Relaxed structures from a DFT study of F at the coincidence interface of Ir(111) with O-terminated α-quartz SiO2(0001)

They can include metastable forms and reference structures, such as a clean host or a free molecule. Learned potentials proposed many of the starting structures, and made any amorphous part.

A slab (Ir78O48Si20), relaxed in r2SCAN with the first 25 atoms held:
146
Lattice="9.5154 2.3545 0 -6.7967 7.0634 0 0 0 35.48" pbc="T T F"
Si 3.661 5.939 15.06
Si 1.976 1.242 15.155
Si 6.921 3.018 15.202
Si -1.114 5.531 15.216
O 3.867 4.544 15.885
O -5.101 6.904 15.916
O 6.925 4.425 15.984
O 2.847 6.952 16.038
O -1.066 4.178 16.082
O 1.692 2.418 16.311
O -1.355 6.789 16.251
O 6.952 1.861 16.377
Ir 4.201 4.455 17.87
Ir -5.232 6.776 17.913
Ir 0.219 2.044 17.989
Ir 2.89 2.078 17.992
Ir 5.61 2.068 18.002
Ir 8.272 2.054 17.991
Ir -3.903 4.432 18.013
Ir -1.19 4.361 18.028
Ir 1.52 4.444 18.036
Ir 6.935 4.45 17.953
Ir -2.529 6.747 17.958
Ir 0.112 6.715 18.015
Ir 2.864 6.812 17.964
O 3.566 3.06 6.448
O 0.684 6.311 6.522
O 4.633 6.449 6.627
O -4.48 5.481 7.004
O -2.741 3.018 7.278
O -1.278 3.114 7.477
O 2.905 3.995 7.582
O 0.093 7.397 7.564
Si -3.709 4.291 7.87
Si 3.85 2.741 8.01
Si 0.99 6.149 8.099
O -2.544 5.223 8.649
O 5.266 3.003 8.683
O 3.186 1.486 8.754
Si -0.932 2.204 8.774
O 2.387 6.431 8.795
O 0.623 1.937 8.854
O 7.824 3.186 9.035
O 0.171 5.068 9.001
O 5.006 6.041 9.194
Si -1.32 5.023 9.613
Si 1.881 1.347 9.688
Si 6.432 2.78 9.751
Si 3.542 5.983 9.834
O -1.448 3.311 10.106
O -5.052 6.882 10.157
O -0.34 8.332 10.292
O 3.223 4.496 10.416
O -1.376 5.968 10.915
O 1.986 2.26 11.008
O 6.335 3.83 11.002
O 3.461 7.005 11.085
Si -2.271 2.696 11.526
Si -5.565 6.12 11.498
Si -0.726 7.343 11.525
Si 2.534 3.648 11.619
O 2.709 9.32 12.085
O -3.133 3.842 12.19
O 1.277 4.449 12.248
O 0.643 6.986 12.298
O -1.071 2.246 12.468
O -1.819 8.066 12.451
O -4.418 6.027 12.638
O 3.637 3.274 12.726
Si -0.322 1.011 13.209
Si 1.249 5.774 13.197
Si -3.565 4.873 13.396
Si 4.428 2.108 13.51
O 2.768 5.939 13.695
O 1.017 1.561 13.892
O -2.243 5.508 14.05
O 5.675 2.815 14.219
O 8.238 2.739 14.32
O 0.311 5.66 14.484
O 5.109 6.475 14.533
O 3.485 1.381 14.592
Ir -1.186 1.298 20.098
Ir 4.237 1.306 20.115
Ir 5.588 3.657 20.108
Ir -3.913 6.014 20.118
Ir 1.524 6.013 20.111
Ir 4.231 6.008 20.135
Ir 2.893 8.371 20.095
Ir 1.532 1.28 20.177
Ir -2.566 3.629 20.155
Ir 0.166 3.637 20.184
Ir 2.902 3.655 20.165
Ir -1.207 5.981 20.191
Ir 0.159 8.353 20.216
Ir 0.164 0.496 22.355
Ir -1.201 2.847 22.352
Ir 1.53 2.849 22.383
Ir 6.96 2.848 22.383
Ir 4.242 2.85 22.355
Ir -2.56 5.211 22.375
Ir 0.161 5.202 22.366
Ir 2.89 5.209 22.366
Ir 5.597 5.2 22.374
Ir -3.918 7.551 22.36
Ir -1.191 7.562 22.394
Ir 1.528 7.556 22.357
Ir 4.241 7.553 22.382
Ir 0.166 2.065 24.597
Ir 2.885 2.066 24.604
Ir 5.601 2.066 24.608
Ir 8.32 2.07 24.6
Ir -3.916 4.418 24.603
Ir -1.196 4.417 24.601
Ir 1.524 4.418 24.598
Ir 4.243 4.418 24.602
Ir 6.962 4.419 24.597
Ir -5.274 6.773 24.594
Ir -2.557 6.773 24.602
Ir 0.167 6.774 24.6
Ir 2.884 6.774 24.595
Ir -1.196 1.283 26.803
Ir 1.525 1.281 26.811
Ir 4.244 1.279 26.801
Ir -2.556 3.639 26.805
Ir 0.165 3.634 26.804
Ir 2.883 3.636 26.813
Ir 5.601 3.637 26.807
Ir -3.917 5.989 26.812
Ir -1.191 5.99 26.807
Ir 1.526 5.993 26.795
Ir 4.241 5.989 26.821
Ir 0.166 8.345 26.824
Ir 2.883 8.347 26.8
Ir 0.165 0.498 28.976
Ir -1.194 2.848 28.975
Ir 4.245 2.849 28.976
Ir 1.525 2.856 28.983
Ir 6.96 2.856 28.982
Ir -2.552 5.212 28.979
Ir 0.168 5.202 28.975
Ir 2.879 5.205 28.98
Ir 5.61 5.206 28.98
Ir -3.911 7.561 28.978
Ir -1.195 7.555 28.98
Ir 1.53 7.561 28.978
Ir 4.24 7.558 28.982

A slab (FIr78O48Si20), relaxed in r2SCAN with the first 25 atoms held:
147
Lattice="9.5154 2.3545 0 -6.7967 7.0634 0 0 0 35.48" pbc="T T F"
Si 3.661 5.939 15.06
Si 1.976 1.242 15.155
Si 6.921 3.018 15.202
Si -1.114 5.531 15.216
O 3.867 4.544 15.885
O -5.101 6.904 15.916
O 6.925 4.425 15.984
O 2.847 6.952 16.038
O -1.066 4.178 16.082
O 1.692 2.418 16.311
O -1.355 6.789 16.251
O 6.952 1.861 16.377
Ir 4.201 4.455 17.87
Ir -5.232 6.776 17.913
Ir 0.219 2.044 17.989
Ir 2.89 2.078 17.992
Ir 5.61 2.068 18.002
Ir 8.272 2.054 17.991
Ir -3.903 4.432 18.013
Ir -1.19 4.361 18.028
Ir 1.52 4.444 18.036
Ir 6.935 4.45 17.953
Ir -2.529 6.747 17.958
Ir 0.112 6.715 18.015
Ir 2.864 6.812 17.964
O 0.823 6.278 6.426
O -0.991 1.681 6.505
O -4.285 4.828 6.542
O 4.778 1.37 6.598
F 3.912 4.421 6.598
O 0.414 7.505 7.3
O -1.355 2.854 7.517
O 3.244 3.498 7.476
O -4.919 5.954 7.455
Si 4.382 2.278 7.813
Si 1.028 6.174 8.037
Si -0.55 1.542 8.064
Si -3.898 4.869 8.121
O 0.974 1.639 8.501
O 5.618 3.033 8.569
O -2.473 5.357 8.632
O 2.463 6.304 8.691
O 3.549 1.525 9.014
O 0.129 5.221 8.951
O 8.211 2.919 9.084
O 5.021 6.14 9.159
Si 2.093 1.348 9.633
Si 6.712 2.795 9.7
Si -1.299 5.069 9.694
Si 3.553 5.997 9.838
O -4.852 6.912 10.242
O -1.438 3.577 10.294
O -0.206 8.373 10.32
O 3.317 4.554 10.498
O 1.86 2.377 10.864
O 6.559 3.875 10.906
O -1.378 6.111 10.922
O 3.417 7.107 11.003
Si -2.187 2.804 11.507
Si -5.545 6.176 11.508
Si -0.676 7.431 11.537
Si 2.504 3.664 11.581
O -6.784 7.05 12.058
O 1.27 4.497 12.228
O -3.228 3.763 12.276
O 0.658 7.04 12.367
O -1.772 8.13 12.48
O -1.073 2.34 12.572
O 3.54 3.221 12.735
O -4.475 5.992 12.715
Si -0.338 1.063 13.202
Si 1.25 5.792 13.203
Si -3.582 4.843 13.43
Si 4.413 2.128 13.524
O 2.781 5.94 13.7
O 1.012 1.567 13.917
O -2.251 5.5 14.067
O 8.23 2.738 14.313
O 5.63 2.863 14.272
O 0.326 5.648 14.512
O 3.495 1.375 14.625
O 5.121 6.498 14.635
Ir -1.187 1.298 20.098
Ir 4.237 1.305 20.116
Ir 5.588 3.658 20.107
Ir -3.914 6.014 20.118
Ir 1.524 6.014 20.111
Ir 4.231 6.008 20.134
Ir 2.893 8.371 20.096
Ir 1.532 1.28 20.175
Ir -2.566 3.63 20.155
Ir 0.166 3.638 20.182
Ir 2.902 3.655 20.164
Ir -1.207 5.981 20.19
Ir 0.158 8.353 20.215
Ir 0.164 0.497 22.354
Ir -1.202 2.848 22.352
Ir 1.529 2.85 22.383
Ir 6.96 2.849 22.384
Ir 4.241 2.85 22.355
Ir -2.561 5.212 22.375
Ir 0.16 5.202 22.366
Ir 2.889 5.21 22.366
Ir 5.596 5.201 22.375
Ir -3.919 7.552 22.36
Ir -1.192 7.562 22.394
Ir 1.526 7.557 22.358
Ir 4.24 7.553 22.383
Ir 0.165 2.066 24.597
Ir 2.884 2.067 24.604
Ir 5.6 2.068 24.607
Ir 8.319 2.072 24.6
Ir -3.917 4.419 24.602
Ir -1.198 4.418 24.601
Ir 1.523 4.42 24.598
Ir 4.242 4.419 24.601
Ir 6.96 4.42 24.597
Ir -5.275 6.774 24.594
Ir -2.558 6.774 24.601
Ir 0.166 6.776 24.6
Ir 2.883 6.775 24.595
Ir -1.197 1.285 26.803
Ir 1.524 1.282 26.811
Ir 4.242 1.281 26.801
Ir -2.558 3.641 26.805
Ir 0.164 3.636 26.804
Ir 2.882 3.637 26.813
Ir 5.599 3.638 26.806
Ir -3.918 5.99 26.811
Ir -1.193 5.992 26.807
Ir 1.525 5.995 26.795
Ir 4.239 5.991 26.821
Ir 0.165 8.347 26.823
Ir 2.882 8.349 26.8
Ir 0.164 0.5 28.976
Ir -1.195 2.849 28.975
Ir 1.524 2.857 28.983
Ir 4.244 2.851 28.975
Ir 6.959 2.858 28.981
Ir -2.553 5.214 28.978
Ir 0.166 5.204 28.975
Ir 2.878 5.206 28.98
Ir 5.609 5.208 28.98
Ir -3.912 7.562 28.978
Ir -1.196 7.557 28.98
Ir 1.529 7.563 28.977
Ir 4.238 7.56 28.982

A slab (Ir78O48Si20), relaxed in r2SCAN with the first 25 atoms held:
146
Lattice="9.5154 2.3545 0 -6.7967 7.0634 0 0 0 35.48" pbc="T T F"
Si 3.661 5.939 15.06
Si 1.976 1.242 15.155
Si 6.921 3.018 15.202
Si -1.114 5.531 15.216
O 3.867 4.544 15.885
O -5.101 6.904 15.916
O 6.925 4.425 15.984
O 2.847 6.952 16.038
O -1.066 4.178 16.082
O 1.692 2.418 16.311
O -1.355 6.789 16.251
O 6.952 1.861 16.377
Ir 4.201 4.455 17.87
Ir -5.232 6.776 17.913
Ir 0.219 2.044 17.989
Ir 2.89 2.078 17.992
Ir 5.61 2.068 18.002
Ir 8.272 2.054 17.991
Ir -3.903 4.432 18.013
Ir -1.19 4.361 18.028
Ir 1.52 4.444 18.036
Ir 6.935 4.45 17.953
Ir -2.529 6.747 17.958
Ir 0.112 6.715 18.015
Ir 2.864 6.812 17.964
O -0.924 1.707 6.429
O 4.401 2.421 6.4
O 0.735 4.51 6.468
O 1.214 5.806 6.528
O -4.188 4.741 6.633
O -1.317 2.919 7.335
O -4.682 5.987 7.437
Si 3.941 2.742 7.872
Si -0.716 1.561 8.043
O 2.718 3.827 7.976
Si 1.647 5.035 7.993
Si -3.726 4.894 8.195
O -2.229 5.273 8.575
O 0.74 1.537 8.652
O 3.374 1.454 8.731
O 2.51 6.239 8.729
O 5.199 3.265 8.799
O 7.828 3.006 8.903
O 0.38 4.873 9.018
O 5.114 6.299 9.303
Si 2.04 1.367 9.599
Si 6.439 2.895 9.732
Si -1.074 4.947 9.675
Si 3.597 6.104 9.9
O -1.421 3.495 10.312
O -4.764 6.98 10.324
O -0.39 8.458 10.316
O 3.452 4.697 10.674
O 1.954 2.494 10.755
O -1.199 6.04 10.859
O 6.5 3.904 11.006
O 3.37 7.247 11.015
Si -0.663 7.419 11.505
Si -2.227 2.841 11.552
Si 2.566 3.718 11.596
Si -5.548 6.275 11.551
O 0.012 0.135 12.027
O -3.255 3.869 12.247
O 1.293 4.502 12.241
O 0.695 7.085 12.337
O -1.785 8.016 12.508
O -1.157 2.414 12.685
O 3.546 3.156 12.748
O -4.54 6.053 12.807
Si -0.36 1.135 13.232
Si 1.254 5.822 13.182
Si -3.611 4.888 13.45
Si 4.426 2.063 13.522
O 2.781 5.956 13.704
O 1.005 1.615 13.937
O -2.273 5.516 14.095
O 8.25 2.743 14.338
O 5.644 2.815 14.261
O 0.309 5.675 14.483
O 3.5 1.349 14.646
O 5.125 6.489 14.648
Ir -1.188 1.297 20.098
Ir 4.238 1.304 20.117
Ir 5.588 3.657 20.107
Ir -3.915 6.014 20.118
Ir 1.525 6.014 20.111
Ir 4.23 6.008 20.133
Ir 2.893 8.371 20.096
Ir 1.532 1.28 20.175
Ir -2.567 3.63 20.155
Ir 0.166 3.637 20.182
Ir 2.902 3.655 20.163
Ir -1.208 5.981 20.189
Ir 0.159 8.353 20.214
Ir 0.164 0.496 22.355
Ir -1.202 2.847 22.352
Ir 1.528 2.849 22.383
Ir 4.241 2.85 22.355
Ir 6.959 2.848 22.384
Ir -2.561 5.212 22.375
Ir 0.16 5.202 22.366
Ir 2.889 5.209 22.366
Ir 5.596 5.2 22.375
Ir -3.919 7.551 22.36
Ir -1.192 7.562 22.394
Ir 1.526 7.556 22.358
Ir 4.24 7.552 22.383
Ir 0.165 2.065 24.597
Ir 2.883 2.066 24.604
Ir 5.6 2.067 24.607
Ir 8.319 2.071 24.6
Ir -3.918 4.419 24.602
Ir -1.198 4.417 24.601
Ir 1.523 4.419 24.598
Ir 4.241 4.418 24.601
Ir 6.96 4.42 24.597
Ir -5.275 6.773 24.594
Ir -2.559 6.773 24.601
Ir 0.165 6.775 24.6
Ir 2.882 6.775 24.595
Ir -1.197 1.284 26.803
Ir 1.523 1.281 26.811
Ir 4.242 1.28 26.801
Ir -2.558 3.64 26.805
Ir 0.163 3.635 26.804
Ir 2.881 3.636 26.813
Ir 5.599 3.638 26.806
Ir -3.919 5.989 26.811
Ir -1.193 5.991 26.807
Ir 1.524 5.994 26.795
Ir 4.239 5.99 26.821
Ir 0.165 8.346 26.823
Ir 2.881 8.348 26.8
Ir 0.164 0.499 28.976
Ir -1.196 2.848 28.975
Ir 4.243 2.85 28.975
Ir 1.523 2.857 28.983
Ir 6.958 2.857 28.981
Ir -2.554 5.213 28.978
Ir 0.166 5.203 28.975
Ir 2.877 5.205 28.98
Ir 5.608 5.207 28.98
Ir -3.913 7.561 28.978
Ir -1.197 7.556 28.979
Ir 1.528 7.562 28.977
Ir 4.238 7.559 28.982

A slab (FIr78O48Si20), relaxed in r2SCAN with the first 25 atoms held:
147
Lattice="9.5154 2.3545 0 -6.7967 7.0634 0 0 0 35.48" pbc="T T F"
Si 3.661 5.939 15.06
Si 1.976 1.242 15.155
Si 6.921 3.018 15.202
Si -1.114 5.531 15.216
O 3.867 4.544 15.885
O -5.101 6.904 15.916
O 6.925 4.425 15.984
O 2.847 6.952 16.038
O -1.066 4.178 16.082
O 1.692 2.418 16.311
O -1.355 6.789 16.251
O 6.952 1.861 16.377
Ir 4.201 4.455 17.87
Ir -5.232 6.776 17.913
Ir 0.219 2.044 17.989
Ir 2.89 2.078 17.992
Ir 5.61 2.068 18.002
Ir 8.272 2.054 17.991
Ir -3.903 4.432 18.013
Ir -1.19 4.361 18.028
Ir 1.52 4.444 18.036
Ir 6.935 4.45 17.953
Ir -2.529 6.747 17.958
Ir 0.112 6.715 18.015
Ir 2.864 6.812 17.964
F 2.24 5.828 5.851
O 4.246 2.082 6.348
O 4.536 3.456 6.285
O -0.976 1.673 6.438
O -4.187 4.688 6.614
O 1.031 5.598 6.61
O -1.372 2.894 7.382
O -4.711 5.948 7.421
Si 3.897 2.815 7.845
O 2.587 3.798 7.943
Si -0.754 1.534 8.043
Si 1.659 5.102 8.062
Si -3.736 4.873 8.166
O -2.254 5.294 8.572
O 0.701 1.5 8.662
O 3.337 1.505 8.693
O 5.185 3.23 8.761
O 2.533 6.271 8.763
O 7.805 2.956 8.907
O 0.335 4.865 8.959
O 5.132 6.274 9.297
Si 2.02 1.374 9.582
Si 6.414 2.878 9.725
Si -1.106 4.941 9.661
Si 3.636 6.109 9.929
O -1.439 3.489 10.297
O -4.741 6.991 10.321
O -0.433 8.449 10.321
O 1.932 2.501 10.741
O 3.445 4.684 10.656
O -1.192 6.022 10.857
O 6.464 3.908 10.98
O 3.416 7.244 11.042
Si -2.244 2.832 11.538
Si -0.671 7.404 11.511
Si 2.561 3.707 11.594
Si -5.519 6.29 11.556
O 0.027 0.133 12.025
O -3.263 3.865 12.24
O 1.297 4.501 12.239
O 0.701 7.078 12.323
O -1.784 7.992 12.526
O -1.168 2.395 12.661
O 3.553 3.138 12.728
O -4.513 6.071 12.811
Si -0.359 1.131 13.228
Si 1.256 5.821 13.182
Si -3.605 4.886 13.449
Si 4.429 2.055 13.524
O 2.783 5.952 13.7
O 1.002 1.619 13.935
O -2.264 5.505 14.087
O 8.247 2.742 14.331
O 5.647 2.816 14.254
O 0.309 5.68 14.479
O 3.5 1.352 14.647
O 5.124 6.49 14.64
Ir -1.188 1.298 20.098
Ir 4.238 1.305 20.117
Ir 5.588 3.658 20.107
Ir -3.914 6.014 20.118
Ir 1.525 6.014 20.111
Ir 4.23 6.008 20.134
Ir 2.893 8.371 20.096
Ir 1.532 1.28 20.175
Ir -2.567 3.63 20.155
Ir 0.166 3.637 20.182
Ir 2.902 3.655 20.164
Ir -1.207 5.981 20.19
Ir 0.159 8.353 20.215
Ir 0.164 0.497 22.354
Ir -1.202 2.848 22.352
Ir 1.529 2.85 22.383
Ir 6.96 2.848 22.384
Ir 4.241 2.85 22.355
Ir -2.561 5.212 22.375
Ir 0.16 5.202 22.366
Ir 2.889 5.209 22.366
Ir 5.596 5.2 22.375
Ir -3.919 7.552 22.36
Ir -1.192 7.562 22.394
Ir 1.526 7.556 22.358
Ir 4.24 7.553 22.383
Ir 0.165 2.066 24.597
Ir 2.884 2.067 24.604
Ir 5.6 2.067 24.607
Ir 8.319 2.071 24.6
Ir -3.917 4.419 24.602
Ir -1.198 4.418 24.601
Ir 1.523 4.419 24.598
Ir 4.242 4.419 24.601
Ir 6.96 4.42 24.597
Ir -5.275 6.774 24.594
Ir -2.558 6.774 24.601
Ir 0.166 6.776 24.6
Ir 2.883 6.775 24.595
Ir -1.197 1.284 26.803
Ir 1.524 1.282 26.811
Ir 4.242 1.28 26.801
Ir -2.558 3.641 26.805
Ir 0.164 3.636 26.804
Ir 2.881 3.637 26.813
Ir 5.599 3.638 26.807
Ir -3.918 5.99 26.812
Ir -1.193 5.992 26.807
Ir 1.525 5.995 26.795
Ir 4.239 5.99 26.821
Ir 0.165 8.346 26.823
Ir 2.882 8.349 26.8
Ir 0.164 0.5 28.976
Ir -1.195 2.849 28.975
Ir 1.523 2.857 28.983
Ir 4.244 2.85 28.975
Ir 6.959 2.857 28.981
Ir -2.553 5.214 28.978
Ir 0.166 5.204 28.975
Ir 2.878 5.206 28.98
Ir 5.609 5.207 28.98
Ir -3.912 7.562 28.978
Ir -1.197 7.557 28.979
Ir 1.528 7.562 28.977
Ir 4.238 7.559 28.982

A slab (Ir78O48Si20), relaxed in r2SCAN with the first 25 atoms held:
146
Lattice="9.5154 2.3545 0 -6.7967 7.0634 0 0 0 35.48" pbc="T T F"
Si 3.661 5.939 15.06
Si 1.976 1.242 15.155
Si 6.921 3.018 15.202
Si -1.114 5.531 15.216
O 3.867 4.544 15.885
O -5.101 6.904 15.916
O 6.925 4.425 15.984
O 2.847 6.952 16.038
O -1.066 4.178 16.082
O 1.692 2.418 16.311
O -1.355 6.789 16.251
O 6.952 1.861 16.377
Ir 4.201 4.455 17.87
Ir -5.232 6.776 17.913
Ir 0.219 2.044 17.989
Ir 2.89 2.078 17.992
Ir 5.61 2.068 18.002
Ir 8.272 2.054 17.991
Ir -3.903 4.432 18.013
Ir -1.19 4.361 18.028
Ir 1.52 4.444 18.036
Ir 6.935 4.45 17.953
Ir -2.529 6.747 17.958
Ir 0.112 6.715 18.015
Ir 2.864 6.812 17.964
O 4.22 2.15 6.347
O 4.537 3.492 6.28
O -1.013 1.653 6.456
O -4.146 4.701 6.622
O 1.084 5.581 6.573
O -1.386 2.87 7.378
O -4.648 5.95 7.404
Si 3.878 2.842 7.88
O 2.596 3.82 7.983
Si 1.622 5.143 7.988
Si -0.752 1.522 8.063
Si -3.702 4.864 8.189
O 0.713 1.497 8.648
O -2.221 5.272 8.589
O 3.345 1.505 8.699
O 5.204 3.228 8.751
O 2.521 6.285 8.761
O 7.818 2.953 8.941
O 0.39 4.842 9.05
O 5.125 6.275 9.295
Si 2.023 1.374 9.585
Si 6.413 2.867 9.738
Si -1.068 4.925 9.684
Si 3.614 6.107 9.914
O -1.442 3.471 10.308
O -4.745 6.986 10.316
O -0.45 8.436 10.324
O 3.451 4.684 10.661
O 1.933 2.49 10.75
O -1.207 6.005 10.885
O 6.454 3.894 10.996
O 3.42 7.235 11.046
Si -2.251 2.822 11.546
Si -0.678 7.391 11.518
Si 2.56 3.709 11.587
Si -5.519 6.283 11.552
O 0.029 0.128 12.028
O 1.298 4.495 12.248
O -3.268 3.855 12.251
O 0.7 7.077 12.327
O -1.782 7.989 12.539
O -1.179 2.385 12.675
O 3.55 3.137 12.728
O -4.511 6.071 12.81
Si -0.361 1.123 13.23
Si 1.256 5.818 13.182
Si -3.607 4.885 13.449
Si 4.427 2.058 13.524
O 2.782 5.952 13.704
O 0.999 1.616 13.94
O -2.266 5.504 14.093
O 8.25 2.734 14.34
O 5.644 2.821 14.26
O 0.31 5.679 14.484
O 5.123 6.496 14.649
O 3.5 1.357 14.654
Ir -1.188 1.298 20.098
Ir 4.238 1.304 20.117
Ir 5.588 3.657 20.107
Ir -3.914 6.014 20.118
Ir 1.525 6.014 20.111
Ir 4.231 6.008 20.133
Ir 2.893 8.371 20.096
Ir 1.532 1.28 20.175
Ir -2.566 3.63 20.155
Ir 0.166 3.637 20.182
Ir 2.902 3.655 20.163
Ir -1.207 5.981 20.189
Ir 0.159 8.353 20.214
Ir 0.164 0.497 22.355
Ir -1.201 2.848 22.352
Ir 1.529 2.85 22.383
Ir 4.241 2.85 22.355
Ir 6.96 2.848 22.384
Ir -2.56 5.212 22.375
Ir 0.16 5.202 22.366
Ir 2.89 5.209 22.366
Ir 5.597 5.2 22.375
Ir -3.919 7.552 22.36
Ir -1.191 7.562 22.394
Ir 1.527 7.556 22.358
Ir 4.241 7.553 22.383
Ir 0.166 2.065 24.597
Ir 2.884 2.067 24.604
Ir 5.601 2.067 24.607
Ir 8.32 2.071 24.6
Ir -3.917 4.419 24.602
Ir -1.197 4.418 24.601
Ir 1.524 4.419 24.598
Ir 4.242 4.419 24.601
Ir 6.961 4.42 24.597
Ir -5.274 6.773 24.594
Ir -2.558 6.774 24.602
Ir 0.166 6.775 24.6
Ir 2.883 6.775 24.595
Ir -1.196 1.284 26.803
Ir 1.524 1.282 26.811
Ir 4.243 1.28 26.801
Ir -2.557 3.64 26.805
Ir 0.164 3.635 26.804
Ir 2.882 3.637 26.813
Ir 5.6 3.638 26.807
Ir -3.918 5.99 26.812
Ir -1.192 5.991 26.807
Ir 1.526 5.994 26.795
Ir 4.24 5.99 26.822
Ir 0.166 8.346 26.823
Ir 2.883 8.348 26.8
Ir 0.165 0.499 28.976
Ir -1.194 2.849 28.975
Ir 1.524 2.857 28.983
Ir 4.244 2.85 28.976
Ir 6.96 2.857 28.981
Ir -2.552 5.214 28.978
Ir 0.167 5.203 28.975
Ir 2.879 5.206 28.98
Ir 5.61 5.207 28.98
Ir -3.911 7.562 28.978
Ir -1.196 7.557 28.98
Ir 1.529 7.562 28.977
Ir 4.239 7.559 28.982

A slab (FIr78O48Si20), relaxed in r2SCAN with the first 25 atoms held:
147
Lattice="9.5154 2.3545 0 -6.7967 7.0634 0 0 0 35.48" pbc="T T F"
Si 3.661 5.939 15.06
Si 1.976 1.242 15.155
Si 6.921 3.018 15.202
Si -1.114 5.531 15.216
O 3.867 4.544 15.885
O -5.101 6.904 15.916
O 6.925 4.425 15.984
O 2.847 6.952 16.038
O -1.066 4.178 16.082
O 1.692 2.418 16.311
O -1.355 6.789 16.251
O 6.952 1.861 16.377
Ir 4.201 4.455 17.87
Ir -5.232 6.776 17.913
Ir 0.219 2.044 17.989
Ir 2.89 2.078 17.992
Ir 5.61 2.068 18.002
Ir 8.272 2.054 17.991
Ir -3.903 4.432 18.013
Ir -1.19 4.361 18.028
Ir 1.52 4.444 18.036
Ir 6.935 4.45 17.953
Ir -2.529 6.747 17.958
Ir 0.112 6.715 18.015
Ir 2.864 6.812 17.964
F -2.804 4.619 5.787
O -0.273 1.977 6.194
O 3.661 2.976 6.412
O 8.769 3.024 6.38
O 0.746 6.008 6.508
O -3.915 4.277 6.644
O 0.286 7.28 7.332
O 3.071 4.009 7.479
Si -0.891 1.554 7.834
O -2.082 2.681 7.869
Si 3.921 2.712 7.996
Si -3.142 3.873 8.053
Si 1.103 6.087 8.092
O 0.515 1.824 8.626
O 5.361 2.92 8.626
O -2.341 5.143 8.676
O 2.561 6.389 8.651
O 3.142 1.546 8.758
O 7.976 2.767 8.839
O 5.125 5.866 9.028
O 0.295 5.182 9.149
Si 1.742 1.404 9.568
Si 6.603 2.735 9.646
Si 3.675 5.926 9.732
Si -1.184 5.013 9.797
O -5.08 6.957 10.144
O -0.3 8.354 10.341
O 3.281 4.482 10.367
O -1.314 3.55 10.457
O 6.534 3.876 10.806
O 1.799 2.377 10.861
O 3.632 6.981 10.95
O -1.399 6.092 10.972
Si -5.508 6.109 11.449
Si -2.17 2.715 11.534
Si 2.49 3.66 11.532
Si -0.697 7.413 11.573
O 2.739 9.192 12.14
O 1.289 4.513 12.209
O -3.201 3.656 12.337
O 0.667 7.044 12.365
O -1.773 8.103 12.539
O -1.108 2.136 12.582
O -4.356 5.979 12.59
O 3.556 3.217 12.665
Si -0.326 0.906 13.228
Si 1.255 5.794 13.2
Si -3.559 4.821 13.401
Si 4.412 2.154 13.519
O 2.782 5.933 13.702
O 1.016 1.493 13.898
O -2.244 5.487 14.065
O 5.641 2.901 14.247
O 8.252 2.647 14.381
O 0.327 5.642 14.507
O 3.493 1.434 14.64
O 5.099 6.541 14.617
Ir -1.188 1.298 20.098
Ir 4.237 1.305 20.117
Ir 5.587 3.658 20.107
Ir -3.915 6.014 20.118
Ir 1.524 6.014 20.11
Ir 4.23 6.008 20.133
Ir 2.892 8.371 20.096
Ir 1.532 1.28 20.175
Ir -2.567 3.63 20.154
Ir 0.165 3.638 20.182
Ir 2.901 3.655 20.164
Ir -1.208 5.981 20.19
Ir 0.158 8.353 20.214
Ir 0.163 0.497 22.354
Ir -1.202 2.848 22.352
Ir 1.528 2.85 22.383
Ir 6.959 2.848 22.384
Ir 4.24 2.85 22.355
Ir -2.562 5.212 22.374
Ir 0.159 5.202 22.366
Ir 2.889 5.209 22.366
Ir 5.596 5.2 22.375
Ir -3.92 7.552 22.361
Ir -1.193 7.562 22.394
Ir 1.525 7.556 22.358
Ir 4.24 7.553 22.383
Ir 0.165 2.066 24.597
Ir 2.883 2.067 24.604
Ir 5.6 2.067 24.607
Ir 8.319 2.071 24.6
Ir -3.918 4.419 24.602
Ir -1.198 4.418 24.601
Ir 1.522 4.419 24.598
Ir 4.241 4.419 24.601
Ir 6.96 4.42 24.597
Ir -5.275 6.774 24.594
Ir -2.559 6.774 24.601
Ir 0.165 6.775 24.6
Ir 2.882 6.775 24.595
Ir -1.198 1.284 26.803
Ir 1.523 1.282 26.811
Ir 4.242 1.28 26.801
Ir -2.558 3.641 26.805
Ir 0.163 3.636 26.804
Ir 2.881 3.637 26.813
Ir 5.598 3.638 26.806
Ir -3.919 5.99 26.811
Ir -1.193 5.992 26.807
Ir 1.524 5.995 26.795
Ir 4.239 5.99 26.821
Ir 0.164 8.346 26.823
Ir 2.881 8.349 26.8
Ir 0.163 0.5 28.976
Ir -1.196 2.849 28.975
Ir 1.523 2.857 28.983
Ir 4.243 2.85 28.975
Ir 6.958 2.857 28.981
Ir -2.554 5.214 28.978
Ir 0.165 5.204 28.975
Ir 2.877 5.206 28.98
Ir 5.608 5.207 28.98
Ir -3.913 7.562 28.978
Ir -1.197 7.557 28.979
Ir 1.528 7.562 28.977
Ir 4.238 7.559 28.982
